Relaxed crystal structures

BaEuAl4O8 (P-31m), relaxed in r2SCAN:
{"group": "P-31m", "cell": {"a": 5.273, "c": 7.882}, "sites": [["Ba", "1a", 0, 0, 0], ["Eu", "1b", 0, 0, 0.5], ["Al", "4h", "1/3", "2/3", 0.2218], ["O", "2c", "1/3", "2/3", 0], ["O", "6k", 0.363, 0, 0.2876]]}

EuAlH5 (P21), relaxed in r2SCAN:
{"group": "P2_1", "cell": {"a": 6.387, "b": 4.345, "c": 5.119, "beta": 102.44}, "sites": [["Eu", "2a", 0.1819, 0.464, 0.8012], ["Al", "2a", 0.3319, 0.0798, 0.3306], ["H", "2a", 0.4805, 0.237, 0.1297], ["H", "2a", 0.1603, 0.9273, 0.056], ["H", "2a", 0.1773, 0.9422, 0.5422], ["H", "2a", 0.1628, 0.3928, 0.29], ["H", "2a", 0.5131, 0.7719, 0.3827]]}

EuAl2H8 (I-4), relaxed in r2SCAN:
{"group": "I-4", "cell": {"a": 5.035, "c": 10.983}, "sites": [["Eu", "2a", 0, 0, 0], ["Al", "2b", 0, 0, 0.5], ["Al", "2c", 0, 0.5, 0.25], ["H", "8g", 0.2403, 0.1307, 0.4209], ["H", "8g", 0.7681, 0.3726, 0.3343]]}

EuAl2H8 (C2/m), relaxed in r2SCAN:
{"group": "C2/m", "cell": {"a": 9.579, "b": 6.764, "c": 4.341, "beta": 106.6}, "sites": [["Eu", "2a", 0, 0, 0], ["Al", "4i", 0.3045, 0, 0.7906], ["H", "4i", 0.1316, 0, 0.5789], ["H", "4i", 0.274, 0, 0.1452], ["H", "8j", 0.3905, 0.1963, 0.7455]]}

EuAl2H8 (I4/m), relaxed in r2SCAN:
{"group": "I4/m", "cell": {"a": 6.143, "c": 9.343}, "sites": [["Eu", "2a", 0, 0, 0], ["Al", "4d", 0, 0.5, 0.25], ["H", "16i", 0.0882, 0.3065, 0.1479]]}

EuAl2H8 (P-1), relaxed in r2SCAN:
{"group": "P-1", "cell": {"a": 4.411, "b": 4.345, "c": 5.754, "alpha": 83.2, "beta": 74.93, "gamma": 85.31}, "sites": [["Eu", "1a", 0, 0, 0], ["Al", "2i", 0.7048, 0.4513, 0.6381], ["H", "2i", 0.6437, 0.3392, 0.3588], ["H", "2i", 0.8047, 0.5503, 0.8789], ["H", "2i", 0.0816, 0.2524, 0.5583], ["H", "2i", 0.5574, 0.1217, 0.789]]}

EuBe3Al2O7 (R3m), relaxed in r2SCAN:
{"group": "R3m", "cell": {"a": 5.472, "c": 13.435}, "sites": [["Eu", "3a", 0, 0, 0.247], ["Al", "3a", 0, 0, 0.0047], ["Al", "3a", 0, 0, 0.627], ["Be", "9b", 0.8312, 0.1688, 0.7924], ["O", "3a", 0, 0, 0.7566], ["O", "9b", 0.1688, 0.8312, 0.0855], ["O", "9b", 0.8382, 0.1618, 0.9156]]}

EuBe3Al2O7 (P3m1), relaxed in r2SCAN:
{"group": "P3m1", "cell": {"a": 5.6, "c": 4.509}, "sites": [["Eu", "1b", "1/3", "2/3", 0], ["Al", "1a", 0, 0, 0.1271], ["Al", "1c", "2/3", "1/3", 0.0383], ["Be", "3d", 0.84, 0.16, 0.5427], ["O", "1c", "2/3", "1/3", 0.4326], ["O", "3d", 0.1495, 0.8505, 0.4023], ["O", "3d", 0.8358, 0.1642, -0.0981]]}

EuBe3Al2O7 (Cm), relaxed in r2SCAN:
{"group": "Cm", "cell": {"a": 9.782, "b": 5.503, "c": 4.527, "beta": 90.32}, "sites": [["Eu", "2a", 0.333, 0, 0.06], ["Al", "2a", 0.0101, 0, 0.1738], ["Al", "2a", 0.8289, 0, 0.5991], ["Be", "2a", 0.657, 0, 0.094], ["Be", "4b", 0.0817, 0.2472, 0.6041], ["O", "2a", 0.6588, 0, 0.4664], ["O", "2a", 0.1495, 0, 0.4655], ["O", "4b", 0.9292, 0.2346, 0.4584], ["O", "2a", 0.827, 0, -0.0144], ["O", "4b", 0.0847, 0.2561, 0.9602]]}

EuBe3Al2O7 (Cm), relaxed in r2SCAN:
{"group": "Cm", "cell": {"a": 9.525, "b": 5.482, "c": 6.537, "beta": 136.28}, "sites": [["Eu", "2a", 0.328, 0, 0.99], ["Al", "2a", 0.1305, 0, 0.2857], ["Al", "2a", 0.7613, 0, 0.1929], ["Be", "2a", 0.6663, 0, 0.6565], ["Be", "4b", 0.4266, 0.26, 0.6928], ["O", "2a", 0.9488, 0, 0.578], ["O", "2a", 0.4418, 0, 0.5694], ["O", "4b", 0.1985, 0.2513, 0.5504], ["O", "2a", 0.8502, 0, 0.0333], ["O", "4b", 0.105, 0.2422, 0.0518]]}

EuBe3Al2O7 (Cm), relaxed in r2SCAN:
{"group": "Cm", "cell": {"a": 9.526, "b": 5.487, "c": 6.451, "beta": 135.58}, "sites": [["Eu", "2a", 0.3205, 0, 0.975], ["Al", "2a", 0.1224, 0, 0.2494], ["Al", "2a", 0.6639, 0, 0.6446], ["Be", "2a", 0.7512, 0, 0.1756], ["Be", "4b", 0.4272, 0.2615, 0.6709], ["O", "2a", 0.9325, 0, 0.537], ["O", "2a", 0.431, 0, 0.5312], ["O", "4b", 0.2004, 0.2394, 0.5331], ["O", "2a", 0.8501, 0, 0.0348], ["O", "4b", 0.1032, 0.2514, 0.0288]]}

EuBe3Al2O7 (P1), relaxed in r2SCAN:
{"group": "P1", "cell": {"a": 5.535, "b": 5.476, "c": 5.328, "alpha": 58.46, "beta": 100.92, "gamma": 119.57}, "sites": [["Eu", "1a", 0.666, 0.338, 0.99], ["Al", "1a", 0.9571, 0.8593, 0.2325], ["Al", "1a", 0.2026, 0.0384, 0.6418], ["Be", "1a", 0.3417, 0.5993, 0.1445], ["Be", "1a", 0.707, 0.0388, 0.6389], ["Be", "1a", 0.2006, 0.5243, 0.6523], ["O", "1a", 0.3544, 0.4463, 0.5012], ["O", "1a", 0.3842, 0.9233, 0.5272], ["O", "1a", 0.8677, 0.919, 0.5213], ["O", "1a", 0.8806, 0.4331, 0.5347], ["O", "1a", 0.6703, 0.8309, 0.0027], ["O", "1a", 0.1813, 0.829, 0.0275], ["O", "1a", 0.1828, 0.3296, 0.0201]]}
